Relaxed surfaces of NiCo2Ga4 (I4/mmm)

Miller indices refer to the conventional cell with roughly a = 5.7 Å, c = 5.6 Å. A slab's termination, or an adsorbate's site, needn't be the most stable one. Unless it was free, the lattice is the bulk crystal's, which may come from another functional.

A (110) slab (12 Co, 24 Ga and 6 Ni atoms), relaxed in r2SCAN with the first 14 atoms held:
42
Lattice="5.6471 0 0 0 8.0489 0 0 0 24.0811" pbc="T T F"
Ni 0 0 11.034
Ga 1.412 2.012 11.034
Ga 4.235 2.012 11.034
Ni 2.824 4.024 11.034
Ga 1.412 6.037 11.034
Ga 4.235 6.037 11.034
Ga 1.412 0 13.047
Ga 4.235 0 13.047
Co 0 2.012 13.047
Co 2.824 2.012 13.047
Ga 1.412 4.024 13.047
Ga 4.235 4.024 13.047
Co 0 6.037 13.047
Co 2.824 6.037 13.047
Ga 1.412 2.012 6.923
Ga 4.235 2.012 6.923
Ga 1.412 6.037 6.923
Ga 4.235 6.037 6.923
Ni 2.824 0 7.09
Ni 0 4.024 7.09
Ga 1.396 0 8.976
Ga 4.251 0 8.976
Ga 1.427 4.024 8.976
Ga 4.22 4.024 8.976
Co 0 2.003 9.061
Co 2.824 2.022 9.061
Co 0 6.046 9.061
Co 2.824 6.027 9.061
Ni 2.824 0 15.013
Ni 0 4.024 15.013
Ga 1.412 2.012 15.066
Ga 4.235 2.012 15.066
Ga 1.412 6.037 15.066
Ga 4.235 6.037 15.066
Co 2.824 1.868 17.003
Co 0 2.156 17.003
Co 0 5.893 17.003
Co 2.824 6.18 17.003
Ga 1.3 0 17.198
Ga 4.347 0 17.198
Ga 1.524 4.024 17.198
Ga 4.123 4.024 17.198

A (101) slab (12 Co, 24 Ga and 6 Ni atoms), relaxed in r2SCAN with the first 14 atoms held:
42
Lattice="5.6914 0 0 0 8.0176 0 0 0 24.0417" pbc="T T F"
Ni 0 1.989 11.019
Co 2.846 1.989 11.019
Ga 1.423 3.993 11.019
Ga 4.269 3.993 11.019
Co 0 5.998 11.019
Ni 2.846 5.998 11.019
Ga 1.423 8.002 11.019
Ga 4.269 8.002 11.019
Ga 1.423 1.973 13.023
Ga 4.269 1.973 13.023
Co 2.846 3.977 13.023
Ga 1.423 5.982 13.023
Ga 4.269 5.982 13.023
Co 0 7.986 13.023
Ga 1.32 0.015 6.897
Ga 4.372 0.015 6.897
Ga 1.526 4.024 6.897
Ga 4.165 4.024 6.897
Ni 2.846 1.908 7.047
Ni 0 5.917 7.047
Co 0 2.141 7.053
Co 2.846 6.15 7.053
Ga 1.442 1.993 8.984
Ga 4.249 1.993 8.984
Ga 1.404 6.001 8.984
Ga 4.288 6.001 8.984
Co 0 3.976 9.12
Co 2.846 7.985 9.12
Co 0 1.963 14.986
Ni 2.846 1.973 15.027
Ni 0 5.982 15.027
Co 2.846 5.972 14.986
Ga 1.446 3.973 15.051
Ga 4.245 3.973 15.051
Ga 1.4 7.982 15.051
Ga 4.292 7.982 15.051
Co 0 4.007 16.903
Co 2.846 8.015 16.903
Ga 1.396 1.979 17.176
Ga 4.295 1.979 17.176
Ga 1.45 5.987 17.176
Ga 4.242 5.987 17.176

A (211) slab (20 Co, 40 Ga and 10 Ni atoms), relaxed in r2SCAN with the first 22 atoms held:
70
Lattice="8.0176 0 0 0.0627 9.8321 0 0 0 25.6224" pbc="T T F"
Ga 2.036 2.445 11.651
Ga 6.045 2.445 11.651
Ni 2.051 4.903 11.651
Co 6.06 4.903 11.651
Ga 2.067 7.361 11.651
Ga 6.076 7.361 11.651
Ni 2.083 9.819 11.651
Co 6.092 9.819 11.651
Co 4.04 1.622 12.811
Ga 0.047 4.08 12.811
Ga 4.056 4.08 12.811
Co 4.071 6.538 12.811
Ga 0.078 8.996 12.811
Ga 4.087 8.996 12.811
Ga 2.036 0.798 13.971
Ga 6.045 0.798 13.971
Co 2.051 3.256 13.971
Ni 6.06 3.256 13.971
Ga 2.067 5.714 13.971
Ga 6.076 5.714 13.971
Co 2.083 8.172 13.971
Ni 6.092 8.172 13.971
Ga 1.874 0.559 7.01
Ga 1.906 5.475 7.01
Ni 2.108 3.039 7.245
Ni 2.14 7.955 7.245
Ga 0.035 2.382 8.105
Ga 4.234 2.573 8.084
Ga 0.067 7.298 8.105
Ga 4.266 7.489 8.084
Co 3.99 0.146 8.17
Co 4.022 5.062 8.17
Ga 6.048 4.107 9.223
Ga 6.08 9.024 9.223
Ni 6.08 1.625 9.286
Ni 6.111 6.541 9.286
Co 2.023 1.559 9.447
Ga 2.08 4.036 9.372
Co 2.055 6.475 9.447
Ga 2.111 8.952 9.372
Ga 4.073 0.848 10.485
Ga 8.01 0.794 10.469
Co 8.011 3.269 10.462
Ga 8.042 5.71 10.469
Ga 4.104 5.764 10.485
Co 8.042 8.185 10.462
Ga 0.038 2.436 15.126
Ga 4.079 2.395 15.128
Ga 4.111 7.311 15.128
Ga 0.07 7.352 15.126
Co 0.036 4.873 15.156
Co 0.067 9.79 15.156
Ni 2.034 1.684 16.21
Ga 2.127 4.14 16.237
Ni 2.065 6.6 16.21
Ga 2.158 9.056 16.237
Co 6.104 1.604 16.261
Co 6.135 6.52 16.261
Ga 6.102 4.017 16.452
Ga 6.133 8.933 16.452
Co 4.008 3.04 17.426
Co 4.039 7.956 17.426
Ga 4.32 0.643 17.564
Ga 7.989 0.907 17.567
Ga 4.351 5.559 17.564
Ga 8.02 5.823 17.567
Co 2.116 0.364 18.34
Co 2.147 5.28 18.34
Ga 1.907 2.825 18.64
Ga 1.938 7.741 18.64

A (112) slab (20 Co, 40 Ga and 10 Ni atoms), relaxed in r2SCAN with the first 20 atoms held:
70
Lattice="8.0489 0 0 0 9.8323 0 0 0 25.577" pbc="T T F"
Ga 0 0.785 11.633
Ga 4.024 0.785 11.633
Ni 4.024 3.243 11.633
Ga 0 5.701 11.633
Ga 4.024 5.701 11.633
Ni 4.024 8.16 11.633
Co 2.012 1.596 12.789
Co 6.037 1.596 12.789
Ga 2.012 4.054 12.789
Ga 6.037 4.054 12.789
Co 2.012 6.512 12.789
Co 6.037 6.512 12.789
Ga 2.012 8.97 12.789
Ga 6.037 8.97 12.789
Ga 0 2.407 13.944
Ga 4.024 2.407 13.944
Ni 0 4.865 13.944
Ga 0 7.323 13.944
Ga 4.024 7.323 13.944
Ni 0 9.781 13.944
Ni 4.024 4.726 7.202
Ni 4.024 9.642 7.202
Ga 4.024 2.297 7.263
Ga 4.024 7.213 7.263
Ga 1.986 0.817 7.994
Ga 6.063 0.817 7.994
Ga 1.986 5.733 7.994
Ga 6.063 5.733 7.994
Co 2.009 3.291 8.255
Co 6.04 3.291 8.255
Co 2.009 8.207 8.255
Co 6.04 8.207 8.255
Ni 0 1.627 9.16
Ga 0 4.106 9.242
Ni 0 6.543 9.16
Ga 0 9.022 9.242
Ga 4.024 4.11 9.395
Ga 4.024 9.026 9.395
Ga 1.967 2.417 10.47
Ga 6.082 2.417 10.47
Co 2.004 4.893 10.536
Co 6.045 4.893 10.536
Ga 1.967 7.333 10.47
Ga 6.082 7.333 10.47
Co 2.004 9.809 10.536
Co 6.045 9.809 10.536
Ga 1.982 0.792 15.093
Ga 6.066 0.792 15.093
Co 1.955 3.239 15.085
Co 6.093 3.239 15.085
Ga 1.982 5.708 15.093
Ga 6.066 5.708 15.093
Co 1.955 8.156 15.085
Co 6.093 8.156 15.085
Ga 4.024 3.998 16.1
Ga 4.024 8.914 16.1
Ni 4.024 1.562 16.225
Ni 4.024 6.478 16.225
Ga 0 4.119 16.493
Ga 0 9.035 16.493
Co 2.13 4.825 17.268
Co 5.919 4.825 17.268
Co 2.13 9.741 17.268
Co 5.919 9.741 17.268
Ga 2.013 2.366 17.524
Ga 6.036 2.366 17.524
Ga 2.013 7.282 17.524
Ga 6.036 7.282 17.524
Ga 4.024 0.133 18.588
Ga 4.024 5.049 18.588
